Relaxed structures: amorphous SiO2/HfO2 with an oxide layer of 75% Mo and 25% Ac

Each slab has the added oxide between SiO2 below and HfO2 above. Learned potentials melted, quenched and relaxed it. DFT then relaxed only its middle, for up to 12 steps.

A slab (Ac2Hf24Mo6O117Si24), relaxed in r2SCAN:
173
Lattice="10.5 0 0 0 10.5 0 0 0 31" pbc="T T F"
O 3.78 10.468 5.405
O 1.109 0.936 5.484
O 9.047 0.356 5.694
O 6.567 9.819 5.664
O 8.426 7.992 5.822
Si 2.573 0.771 6.165
Si 8.095 9.594 6.196
Si 10.237 1.318 6.319
O 10.096 2.97 6.329
O 6.473 6.124 6.321
Si 5.128 10.182 6.329
O 3.135 2.263 6.503
O 8.878 5.301 6.568
Si 7.968 6.648 6.678
O 5.051 3.951 6.848
O 5.435 1.147 7.011
O 4.681 8.892 7.214
Si 4.541 2.48 7.299
Si 9.962 4.317 7.291
Si 5.628 5.337 7.471
O 0.673 5.413 7.571
O 2.347 10.496 7.6
O 8.275 9.634 7.809
O 10.433 0.871 7.873
O 2.32 7.533 7.989
O 4.578 6.407 8.079
O 7.896 7.128 8.247
Si 3.906 7.888 8.228
Si 0.96 6.769 8.464
O 10.276 7.886 8.452
Si 1.273 0.52 8.704
O 9.624 3.639 8.738
O 6.603 4.826 8.67
Si 8.754 8.41 8.761
O 4.354 2.448 8.906
O 1.742 1.978 9.2
O 4.134 8.494 9.71
O 0.786 9.987 9.789
Si 3.069 2.593 9.869
O 1.067 6.266 10.017
O 2.733 4.145 10.144
Si 9.277 2.91 10.162
O 9.4 1.289 10.27
Si 6.884 4.592 10.311
O 8.914 9.037 10.285
O 7.717 3.187 10.375
Si 9.939 10.326 10.675
Si 2.214 5.467 10.867
O 7.724 5.766 11.015
O 3.447 6.441 11.138
O 5.758 0.327 11.206
O 3.206 1.712 11.2
Si 3.644 8.05 11.183
O 5.559 4.093 11.254
O 10.157 3.563 11.381
O 2.311 8.818 11.578
O 0.109 10.333 12.123
O 1.451 5.166 12.256
O 4.769 8.287 12.312
Ac 9.542 6.701 12.405
O 8.102 10.392 12.473
Mo 6.544 0.52 12.674
Si 1.393 9.52 12.746
Si 2.801 1.789 12.765
Si 5.475 3.512 12.777
Si 0.513 3.884 12.753
O 6.62 2.348 13.065
O 1.478 2.652 13.103
O 2.419 0.267 13.232
O 4.099 2.716 13.272
O 0.7 8.302 13.511
O 5.815 4.758 13.757
O 10.159 4.583 13.894
Si 4.969 8.497 13.889
O 5.693 9.962 13.992
O 8.15 6.205 14.305
O 5.895 7.343 14.477
Si 6.606 5.905 14.595
O 3.602 8.359 14.791
O 3.728 0.458 15.401
O 8.1 9.403 15.657
O 4.006 5.675 15.922
O 6.592 5.376 16.149
O 1.377 6.868 16.059
Mo 3.08 7.157 16.148
O 5.384 2.539 16.3
Ac 9.632 5.664 16.357
Mo 4.689 0.832 16.704
O 1.057 4.185 16.929
O 0.481 1.52 17.068
Mo 5.278 4.252 17.073
O 5.897 10.014 17.074
Mo 7.788 9.448 17.319
O 3.441 7.748 17.739
O 8.537 7.836 17.79
O 8.622 0.378 17.864
O 9.219 3.844 17.916
O 3.756 4.196 17.913
O 3.524 0.872 17.981
Mo 0.441 2.921 17.994
O 6.314 4.098 18.374
O 1.81 2.807 19.329
O 7.314 9.381 19.548
O 9.923 2.276 19.709
O 2.133 5.936 19.717
O 7.421 5.927 19.741
O 9.897 5.941 19.68
O 2.132 9.389 19.747
O 7.41 2.324 19.789
O 4.627 5.949 19.796
O 4.618 9.396 19.788
O 4.426 2.392 19.945
O 9.829 9.389 19.87
Hf 8.474 4.169 19.968
Hf 8.602 7.622 20.039
Hf 3.408 0.524 20.084
Hf 8.552 0.607 20.089
Hf 3.351 4.269 20.08
Hf 3.297 7.657 20.063
Hf 0.72 5.925 21.229
Hf 5.966 2.386 21.28
Hf 0.695 2.462 21.303
Hf 5.996 5.92 21.274
Hf 0.739 9.416 21.259
Hf 5.982 9.364 21.275
O 1.857 0.798 21.353
O 7.1 0.574 21.519
O 1.868 4.137 21.516
O 7.062 4.141 21.472
O 1.856 7.656 21.523
O 7.141 7.686 21.495
O 9.782 4.132 21.622
O 9.831 0.702 21.732
O 4.579 4.213 21.737
O 9.845 7.607 21.711
O 4.574 7.667 21.722
O 4.587 0.584 21.752
O 0.472 2.404 23.393
O 5.725 2.404 23.398
O 0.475 5.9 23.391
O 5.724 5.906 23.399
O 0.474 9.401 23.392
O 5.728 9.401 23.397
O 3.199 2.407 23.595
O 8.445 2.405 23.586
O 3.198 5.908 23.593
O 8.447 5.908 23.586
O 3.197 9.409 23.594
O 8.449 9.405 23.587
Hf 4.313 0.657 23.886
Hf 9.562 0.657 23.874
Hf 4.313 4.159 23.883
Hf 9.562 4.156 23.872
Hf 4.311 7.659 23.885
Hf 9.563 7.656 23.873
Hf 1.726 2.406 24.979
Hf 6.979 2.404 24.98
Hf 1.725 5.904 24.979
Hf 6.981 5.906 24.98
Hf 1.724 9.405 24.98
Hf 6.981 9.403 24.98
O 0.433 0.656 25.348
O 0.432 4.157 25.347
O 0.432 7.656 25.348
O 2.873 0.657 25.41
O 5.687 0.655 25.355
O 8.128 0.655 25.402
O 2.874 4.156 25.407
O 5.686 4.159 25.355
O 8.126 4.156 25.399
O 2.871 7.656 25.408
O 5.685 7.661 25.355
O 8.129 7.654 25.403

A slab (Ac2Hf24Mo6O117Si24), relaxed in r2SCAN:
173
Lattice="10.5 0 0 0 10.5 0 0 0 31" pbc="T T F"
O 0.8 4.905 5.47
O 2.121 7.28 5.454
O 0.813 2.128 5.816
O 10.127 7.461 5.825
O 3.674 9.359 5.759
O 4.831 1.484 5.864
O 3.021 3.514 5.931
Si 0.868 6.426 6.038
O 6.137 9.443 6.095
Si 1.425 3.586 6.218
O 0.05 10.174 6.228
Si 4.831 10.38 6.338
Si 3.241 7.932 6.426
Si 4.372 2.923 6.619
O 5.405 4.219 6.604
O 4.287 6.705 6.61
O 6.742 6.724 6.847
Si 9.913 8.779 6.779
Si 0.687 0.964 6.965
O 8.355 8.876 7.008
Si 6.857 8.357 7.09
Si 5.452 5.758 7.217
O 2.126 0.716 7.708
O 1.055 6.288 7.656
O 1.073 3.748 7.794
O 2.691 8.242 7.943
O 4.603 10.493 7.93
O 10.264 1.556 8.189
O 4.023 2.496 8.162
O 0.096 8.623 8.241
Si 1.317 7.613 8.546
Si 3.498 0.993 8.56
O 6.269 8.581 8.576
O 5.309 5.519 8.824
Si 0.381 2.865 8.948
O 9.596 3.739 9.357
O 6.812 0.41 9.872
Si 6.447 9.319 10.016
O 3.513 0.889 10.143
O 1.16 7.09 10.057
O 1.29 2.663 10.262
Si 4.891 5.757 10.37
O 3.518 6.563 10.576
Si 8.817 3.801 10.745
O 7.665 2.698 10.834
O 8.087 5.205 10.771
O 5.008 9.282 10.805
O 7.674 8.748 10.931
Si 7.439 1.161 11.17
Si 2.053 6.439 11.233
O 6.02 6.615 11.163
O 2.358 9.429 11.236
Si 3.759 10.211 11.217
O 4.676 4.393 11.254
O 1.715 4.906 11.62
O 10.301 8.868 11.635
O 8.805 0.458 11.665
Si 1.03 3.456 11.664
O 9.937 3.592 11.926
Si 7.24 5.888 11.955
Si 8.784 9.342 12.008
Si 1.258 8.879 12.283
O 6.41 1.045 12.403
O 1.76 7.349 12.565
O 3.915 0.411 12.687
O 8.293 6.751 12.744
O 1.667 2.474 12.806
Si 5.007 4.329 12.855
O 6.552 4.808 12.985
Si 5.139 1.281 13.331
O 4.741 2.837 13.37
O 8.543 9.062 13.553
O 1.293 9.934 13.566
O 4.073 5.309 13.799
Mo 1.445 1.197 14.129
Mo 8.847 7.226 14.52
O 5.427 0.802 14.833
O 1.551 4.789 14.814
O 0.022 1.679 14.97
O 9.144 5.507 14.96
O 10.351 7.918 15.165
O 2.683 1.441 15.255
Mo 3.107 5.245 15.428
O 7.745 7.71 15.751
O 3.958 9.344 15.993
O 4.042 3.873 16.14
O 3.192 6.837 16.186
Mo 5.25 0.012 16.527
Ac 10.244 3.923 16.542
O 6.9 10.104 16.745
O 6.164 5.734 17
O 2.028 4.735 17.346
Ac 9.511 8.752 17.312
O 1.408 9.889 17.393
O 4.759 1.523 17.489
O 8.084 3.826 17.586
Hf 2.889 8.529 17.628
O 1.366 2.143 17.705
Hf 3.136 2.968 17.767
O 8.78 6.433 17.963
O 1.112 7.327 18.021
Mo 7.365 5.359 18.13
O 4.791 9.528 18.249
O 9.413 0.986 18.556
Hf 1.25 0.57 19.061
Hf 1.595 5.789 19.124
O 3.45 6.977 19.244
O 0.037 4.514 19.33
O 3.148 1.588 19.437
O 7.416 9.417 19.416
O 3.304 4.218 19.492
O 6.323 4.231 19.486
O 6.566 6.72 19.541
O 2.716 9.57 19.539
Hf 4.822 0.433 19.742
O 6.715 1.295 19.744
O 10.187 9.632 19.718
Mo 8.433 0.38 19.931
Hf 4.901 5.719 20.063
O 1.066 1.975 20.709
O 1.371 7.069 20.84
O 8.656 1.904 21
Hf 10.208 3.496 21.041
Hf 6.852 8.123 21.027
Hf 3.01 2.942 21.122
Hf 6.683 3.039 21.086
Hf 3.099 8.316 21.09
O 4.839 1.974 21.23
O 8.606 7.281 21.18
Hf 10.312 8.288 21.227
O 4.915 9.678 21.317
O 4.916 7.167 21.427
O 8.363 4.301 21.566
O 1.508 4.377 21.6
O 4.923 4.427 21.616
O 8.464 9.836 21.597
O 1.484 9.525 21.71
O 10.194 3.248 23.223
O 3.195 3.251 23.219
O 6.692 3.253 23.221
O 3.194 8.499 23.235
O 6.692 8.501 23.235
O 10.193 8.497 23.233
O 3.195 0.525 23.422
O 6.697 0.525 23.424
O 10.195 0.52 23.427
O 3.194 5.777 23.42
O 6.699 5.777 23.425
O 10.196 5.775 23.42
Hf 1.445 4.663 23.705
Hf 4.945 4.665 23.705
Hf 8.447 4.663 23.708
Hf 1.446 9.911 23.718
Hf 4.945 9.912 23.718
Hf 8.444 9.911 23.72
Hf 3.196 2.002 24.804
Hf 6.695 2.001 24.805
Hf 10.196 1.997 24.807
Hf 3.195 7.244 24.814
Hf 6.697 7.246 24.816
Hf 10.197 7.243 24.814
O 1.446 0.853 25.237
O 4.945 0.854 25.235
O 8.445 0.852 25.24
O 1.448 3.292 25.176
O 4.941 3.293 25.176
O 8.441 3.29 25.178
O 1.444 6.097 25.236
O 4.945 6.098 25.234
O 8.45 6.097 25.238
O 1.445 8.539 25.19
O 4.944 8.539 25.19
O 8.44 8.537 25.192

A slab (Ac2Hf24Mo6O117Si24), relaxed in r2SCAN:
173
Lattice="10.5 0 0 0 10.5 0 0 0 30" pbc="T T F"
O 8.537 1.519 5.009
O 7.627 9.33 5.045
O 7.318 6.586 5.111
O 9.685 7.836 5.241
O 8.149 4.062 5.284
O 0.241 3.421 5.352
O 1.026 5.926 5.515
Si 7.677 0.293 5.74
Si 9.214 2.897 5.668
O 5.529 4.662 5.656
Si 8.112 7.9 5.675
Si 7.079 5.138 5.845
O 2.837 4.144 5.903
Si 0.442 7.311 6.094
O 6.146 0.677 6.173
Si 1.261 4.443 6.153
O 1.574 8.473 6.36
Si 4.309 4.074 6.582
O 4.557 2.524 6.894
O 8.451 0.153 7.157
O 9.367 2.627 7.266
O 7.882 7.853 7.296
O 7.405 5.312 7.437
Si 5.653 1.527 7.492
O 10.353 6.924 7.545
O 3.285 7.091 7.657
Si 2.449 8.462 7.743
O 0.984 4.418 7.772
Si 8.473 1.536 8.026
O 4.376 4.827 8.016
O 7.002 2.208 8.096
O 3.362 9.729 8.091
Si 7.291 6.694 8.285
O 2.409 1.957 8.396
O 5.745 7.101 8.434
Si 4.351 6.326 8.592
O 4.925 0.926 8.786
Si 3.333 0.678 8.915
Si 1.614 3.338 8.896
O 1.514 8.049 9.039
Si 0.097 7.213 9.155
O 8.906 1.213 9.562
O 0.329 2.831 9.65
O 7.917 6.732 9.724
O 2.496 4.095 10.024
O 10.17 5.806 9.98
O 9.827 8.282 10.125
O 4.155 6.301 10.186
O 2.982 0.478 10.46
Si 9.678 2.237 10.542
O 8.743 3.516 10.941
Mo 8.456 5.344 10.882
O 6.531 5.156 11.067
Si 5.069 5.784 11.441
O 1.042 9.634 11.458
Si 2.574 4.462 11.606
Si 10.214 8.741 11.627
O 10.361 1.601 11.844
Si 2.486 10.225 11.8
O 1.86 5.865 11.951
O 4.138 4.591 12.057
O 8.861 9.404 12.203
O 3.623 9.189 12.266
O 8.728 5.945 12.402
O 5.25 7.068 12.403
O 1.805 3.34 12.492
O 0.168 7.651 12.721
O 6.224 9.521 12.665
Si 1.038 1.983 12.897
O 2.178 0.833 12.954
Si 4.936 8.551 12.972
Si 7.695 10.012 13.126
O 7.983 1.115 13.246
Si 1.207 6.557 13.271
O 2.43 7.264 14.134
O 0.483 5.515 14.228
O 0.303 2.107 14.338
O 4.775 8.453 14.584
O 7.871 9.707 14.746
O 4.23 0.602 14.816
Hf 8.986 1.144 14.962
O 10.436 10.038 15.025
O 8.695 3.202 15.308
O 4.657 5.856 15.258
O 3.048 3.144 15.628
Mo 3.499 6.989 15.671
Ac 0.65 4.106 15.926
Mo 3.342 1.473 16.014
Ac 5.979 9.709 16.242
O 7.261 1.441 16.334
O 2.343 5.952 16.489
O 1.777 8.684 16.54
O 1.814 0.799 16.621
O 6.278 4.08 16.721
Mo 0.404 9.689 16.679
Mo 7.685 3.175 16.843
O 9.744 0.955 17.103
O 4.31 8.004 17.174
O 9.633 8.499 17.238
O 4.524 1.164 17.371
O 9.023 4.484 17.395
O 7.951 2.568 18.761
O 0.41 9.949 18.918
O 2.866 2.97 18.981
Hf 9.502 1.152 19.12
O 0.055 3.006 19.081
O 2.938 6.339 19.069
O 5.416 6.312 19.109
O 0.201 6.411 19.05
O 5.801 9.826 19.077
O 8.266 9.915 19.078
O 5.35 2.977 19.209
O 8.199 6.599 19.171
Hf 4.09 8.033 19.227
O 3.2 9.934 19.155
Hf 9.408 4.838 19.318
Hf 9.46 8.174 19.263
Hf 4.071 1.284 19.388
Hf 4.09 4.66 19.467
Hf 1.465 2.94 20.547
Hf 6.776 2.863 20.542
Mo 6.889 9.913 20.506
O 7.875 4.572 20.623
Hf 1.547 6.41 20.573
Hf 6.735 6.416 20.555
Hf 1.647 9.925 20.56
O 7.86 1.027 20.787
O 2.636 1.237 20.842
O 2.653 8.133 20.775
O 0.117 1.135 20.93
O 2.675 4.639 20.897
O 5.41 8.21 20.947
O 7.85 8.378 20.877
O 5.418 1.032 20.966
O 0.149 4.694 21.031
O 0.125 8.214 20.971
O 5.402 4.684 21.056
O 1.292 2.909 22.673
O 6.539 2.914 22.653
O 1.29 6.414 22.676
O 6.537 6.418 22.655
O 1.291 9.916 22.675
O 6.537 9.925 22.651
O 4.01 2.916 22.857
O 9.264 2.911 22.861
O 4.008 6.418 22.853
O 9.265 6.414 22.863
O 4.008 9.917 22.855
O 9.264 9.913 22.859
Hf 5.127 1.167 23.136
Hf 5.126 4.667 23.136
Hf 5.125 8.169 23.134
Hf 10.382 1.162 23.155
Hf 10.379 4.662 23.158
Hf 10.38 8.165 23.158
Hf 7.787 2.912 24.242
Hf 7.787 6.415 24.242
Hf 7.788 9.916 24.24
Hf 2.546 2.913 24.255
Hf 2.546 6.415 24.256
Hf 2.546 9.915 24.256
O 1.251 1.167 24.633
O 6.495 1.171 24.612
O 1.249 4.664 24.632
O 6.494 4.669 24.609
O 1.251 8.166 24.633
O 6.495 8.174 24.605
O 3.695 1.164 24.673
O 8.937 1.161 24.674
O 3.694 4.666 24.671
O 8.933 4.662 24.673
O 3.695 8.165 24.672
O 8.935 8.165 24.675

A slab (Ac2Hf24Mo6O117Si24), relaxed in r2SCAN:
173
Lattice="10.5 0 0 0 10.5 0 0 0 31" pbc="T T F"
O 0.289 7.352 5.483
O 8.168 8.371 5.482
O 7.539 0.433 5.642
O 5.524 9.154 5.613
O 8.546 5.795 5.691
O 2.95 8.216 5.688
O 7.878 3.098 6.017
Si 9.219 7.242 6.016
Si 7.068 9.426 6.083
O 3.415 0.221 6.344
Si 4.06 9.236 6.343
O 9.895 1.526 6.41
O 10.325 4.081 6.388
Si 1.636 7.568 6.41
Si 8.265 1.59 6.519
O 1.94 2.366 6.537
Si 8.732 4.411 6.51
Si 0.412 2.685 6.953
O 2.099 6.208 7.183
Si 2.875 1.327 7.388
O 9.375 7.399 7.634
O 1.203 8.597 7.599
O 7.112 9.356 7.715
O 4.313 8.902 7.894
O 4.19 2.051 8.034
O 7.849 1.303 8.098
O 8.316 4.594 8.054
O 9.588 9.929 8.347
Si 10.303 8.498 8.397
O 1.874 0.763 8.578
O 0.317 2.795 8.582
O 5.764 4.244 8.583
O 3.12 4.274 8.608
Si 2.657 5.803 8.657
Si 8.041 10.284 8.683
Si 4.426 3.384 8.936
O 3.954 6.67 9.113
Si 7.244 4.498 9.252
Si 4.056 8.277 9.347
Si 0.96 1.689 9.575
O 1.387 5.873 9.636
O 7.534 5.91 10.024
O 0.09 8.261 9.976
O 2.67 8.743 10.033
O 7.803 9.899 10.22
O 5.225 8.773 10.336
O 7.46 3.349 10.399
O 10.338 0.996 10.536
O 4.295 3.319 10.566
O 1.936 2.298 10.676
Si 1.392 8.462 10.958
Si 1.055 5.72 11.215
O 9.953 5.514 11.345
Si 8.4 6.048 11.402
Si 2.926 3.254 11.474
O 4.859 0.655 11.563
Si 8.007 9.209 11.678
O 2.066 4.59 11.81
O 8.374 7.633 11.766
Si 5.118 9.547 11.772
O 1.477 7.138 11.884
O 1.162 9.731 11.915
Si 0.004 0.348 12.014
Si 7.497 3.401 12.042
O 7.652 5.009 12.421
O 6.621 9.445 12.463
O 9.126 10.105 12.476
O 6.089 2.811 12.713
Si 4.856 1.717 12.816
O 8.57 2.486 12.768
O 3.45 2.556 12.836
O 4.091 8.848 12.752
O 0.546 1.296 13.261
O 5.1 0.903 14.175
Ac 7.558 1.474 14.697
Mo 0.933 0.893 15.039
Ac 4.248 9.088 15.035
O 1.833 9.926 15.069
O 0.63 5.517 15.365
O 6.903 9.656 15.499
O 9.888 0.568 15.74
O 2.874 7.056 15.819
O 1.858 2.051 16.038
O 8.773 3.317 16.167
O 8.377 7.465 16.32
Mo 1.625 6.117 16.589
O 6.017 2.048 16.669
O 5.621 7.773 16.915
Mo 7.114 8.608 16.941
O 2.59 4.649 17.288
O 4.519 10.314 17.313
O 0.636 7.431 17.454
Mo 9.061 3.491 17.867
Mo 5.379 1.147 17.987
Hf 2.079 2.884 17.998
Hf 9.3 6.793 18.029
O 7.09 10.368 17.989
O 0.104 2.521 18.073
O 0.086 5.073 18.205
O 8.01 5.162 18.246
O 3.932 2.158 18.435
O 7.888 2.453 18.592
O 7.908 8.233 18.666
O 1.707 1.214 19.845
O 5.979 0.983 19.866
O 2.312 3.802 19.864
O 1.875 9.151 19.897
Hf 7.828 10.342 19.933
O 5.73 3.829 19.989
O 9.707 9.19 20.002
O 9.515 1.024 20.136
O 2.353 6.317 20.097
O 5.737 6.353 20.076
O 9.45 6.511 20.062
O 9.291 3.972 20.164
Hf 7.407 4.989 20.315
Hf 0.583 5.049 20.37
Hf 4.063 5.056 20.398
Mo 0.665 10.282 20.522
O 7.456 8.839 21.288
O 4.149 8.735 21.385
Hf 2.381 2.342 21.524
Hf 5.742 2.294 21.484
Hf 2.411 7.779 21.503
Hf 9.241 2.481 21.563
Hf 5.768 7.682 21.579
Hf 9.332 7.772 21.583
O 0.625 3.505 21.753
O 7.469 3.537 21.776
O 4.003 3.616 21.772
O 7.582 1.02 21.88
O 4.037 1.14 21.994
O 0.525 6.341 21.991
O 4.065 6.274 22.037
O 7.632 6.32 21.963
O 0.628 8.928 21.985
O 0.694 0.942 22.053
O 2.327 2.19 23.656
O 5.823 2.187 23.654
O 9.326 2.185 23.654
O 2.319 7.438 23.65
O 5.826 7.436 23.652
O 9.328 7.435 23.652
O 2.325 4.912 23.846
O 5.827 4.91 23.846
O 9.326 4.907 23.841
O 2.326 10.164 23.847
O 5.826 10.16 23.844
O 9.326 10.16 23.843
Hf 0.577 0.78 24.137
Hf 4.077 0.781 24.138
Hf 7.576 0.778 24.137
Hf 0.575 6.03 24.134
Hf 4.075 6.028 24.134
Hf 7.577 6.027 24.135
Hf 2.325 3.445 25.239
Hf 5.825 3.443 25.237
Hf 9.326 3.443 25.236
Hf 2.324 8.692 25.235
Hf 5.825 8.693 25.234
Hf 9.326 8.692 25.235
O 0.576 2.152 25.61
O 4.076 2.153 25.611
O 7.575 2.151 25.606
O 0.575 7.401 25.608
O 4.072 7.403 25.602
O 7.577 7.401 25.604
O 0.574 4.594 25.663
O 4.075 4.595 25.664
O 7.577 4.593 25.665
O 0.575 9.843 25.664
O 4.076 9.843 25.664
O 7.575 9.842 25.663

A slab (Ac2Hf24Mo6O117Si24), relaxed in r2SCAN:
173
Lattice="10.5 0 0 0 10.5 0 0 0 31" pbc="T T F"
O 8.62 4.161 5.425
O 5.714 4.137 5.617
O 0.747 5.16 5.583
O 2.702 7.331 5.71
O 5.277 7.773 5.897
O 3.892 2.138 6.045
O 7.341 6.293 6.034
Si 7.195 4.681 6.096
Si 10.064 4.243 6.245
O 3.81 9.864 6.222
O 3.202 4.806 6.333
Si 2.022 5.938 6.3
Si 4.367 3.67 6.468
Si 3.845 8.242 6.465
O 0.061 2.708 6.594
O 7.486 8.92 6.683
Si 6.628 7.547 6.751
O 9.301 0.423 6.863
Si 3.911 0.792 7.003
Si 8.727 9.537 7.514
O 7.202 4.192 7.633
O 9.757 8.275 7.597
Si 9.943 1.676 7.718
O 9.688 4.899 7.696
O 1.394 6.51 7.683
O 2.667 0.768 8.014
O 5.21 1.019 7.999
O 4.679 3.568 8.057
O 3.847 7.892 8.069
O 6.277 7.185 8.318
Si 0.535 7.675 8.403
Si 8.517 4.153 8.553
O 1.433 8.998 8.647
O 8.979 2.593 8.67
O 0.371 0.977 8.85
Si 5.148 2.332 8.986
O 8.257 10.079 8.965
Si 1.675 0.043 9.051
Si 4.896 7.31 9.175
O 6.534 2.56 9.815
O 0.057 7.116 9.81
O 4.259 5.978 9.896
O 8.479 4.822 10.028
O 4.357 1.875 10.374
O 5.279 8.317 10.383
Si 7.96 10.379 10.517
O 2.073 10.461 10.615
O 6.401 0.167 10.951
O 8.585 1.272 11.044
Si 5.85 1.694 11.062
Si 0.588 7.024 11.325
Si 3.611 5.902 11.4
O 2.087 6.396 11.366
O 8.506 9.11 11.361
O 10.109 3.349 11.536
Si 9.116 4.671 11.537
O 10.049 5.949 11.944
O 0.714 8.543 11.925
Si 5.236 8.254 12.003
Si 1.298 10.074 11.996
Si 9.658 1.895 12.067
O 0.226 0.746 12.226
O 3.674 4.459 12.188
O 4.534 6.831 12.35
O 5.994 2.395 12.497
O 7.935 4.42 12.618
O 4.382 9.472 12.562
O 6.621 8.196 12.848
Si 8.181 8.734 12.912
O 2.149 10.283 13.329
O 8.968 2.193 13.548
Mo 7.252 2.824 13.814
O 8.911 7.603 13.753
Si 3.471 9.584 13.911
O 8.442 10.037 13.862
Mo 3.376 4.185 14.034
O 1.716 4.089 14.282
O 3.167 8.161 14.558
O 4.09 2.739 14.751
O 4.206 0.038 14.949
O 6.721 1.556 14.909
O 6.741 4.079 14.9
O 4.031 5.511 15.011
Ac 7.341 6.429 15.143
O 0.448 8.807 15.353
Mo 9.373 9.428 15.464
O 9.414 5.07 15.642
Hf 4.886 1.385 16.142
O 1.587 6.137 16.072
Hf 3.349 7.147 16.237
O 5.422 7.603 16.313
O 9.569 0.377 16.439
O 8.385 8.291 16.393
Mo 0.23 5.224 16.773
O 6.088 10.358 17.031
O 3.57 8.962 17.275
O 5.931 2.762 17.408
O 0.725 3.684 17.39
O 3.642 1.372 17.653
O 8.617 2.925 17.693
Mo 5.326 8.919 17.676
O 7 5.297 17.797
O 10.143 6.294 18.108
O 3.522 6.52 18.186
Mo 7.17 3.564 18.339
Ac 10.454 1.26 18.595
O 6.505 7.918 18.642
O 4.777 9.729 19.443
O 8.859 10.315 19.546
Hf 3.469 0.955 19.558
O 1.763 10.326 19.599
O 5.179 4.803 19.695
O 8.499 4.893 19.763
Hf 6.785 6.269 19.758
O 2.204 2.49 19.978
O 7.111 2.817 20.089
O 1.497 5.359 20.051
Hf 3.472 6.132 20.056
Hf 10.089 6.26 20.114
O 8.277 7.288 20.625
O 0.123 8.045 20.64
O 4.761 1.847 20.77
O 10.19 2.626 20.798
O 5.31 7.074 20.858
O 2.965 7.812 20.993
Hf 8.717 9.266 21.095
Hf 1.424 3.715 21.232
Hf 5.178 3.615 21.307
Hf 8.582 3.624 21.339
Hf 4.971 8.99 21.325
Hf 1.573 9.272 21.267
O 3.375 4.618 21.718
O 6.843 4.777 21.844
O 10.17 4.992 21.811
O 6.794 9.813 21.75
O 3.376 10.244 21.812
O 10.345 10.245 21.902
O 1.562 3.66 23.456
O 5.06 3.665 23.454
O 8.569 3.66 23.456
O 1.565 8.909 23.464
O 5.064 8.913 23.461
O 8.573 8.908 23.465
O 5.065 6.191 23.649
O 1.561 0.937 23.659
O 5.062 0.939 23.653
O 8.565 0.935 23.658
O 1.563 6.187 23.657
O 8.565 6.188 23.653
Hf 3.314 5.077 23.937
Hf 6.814 5.078 23.937
Hf 10.314 5.075 23.942
Hf 3.311 10.325 23.946
Hf 6.812 10.326 23.945
Hf 10.314 10.323 23.95
Hf 1.562 2.414 25.044
Hf 5.061 2.415 25.038
Hf 8.563 2.412 25.042
Hf 1.565 7.66 25.048
Hf 5.066 7.661 25.044
Hf 8.567 7.659 25.047
O 3.311 3.71 25.412
O 6.811 3.708 25.408
O 10.312 3.708 25.417
O 3.313 8.957 25.42
O 6.816 8.957 25.417
O 10.317 8.955 25.426
O 3.312 1.269 25.468
O 6.81 1.268 25.466
O 10.311 1.266 25.472
O 3.318 6.514 25.465
O 6.814 6.515 25.465
O 10.313 6.513 25.47
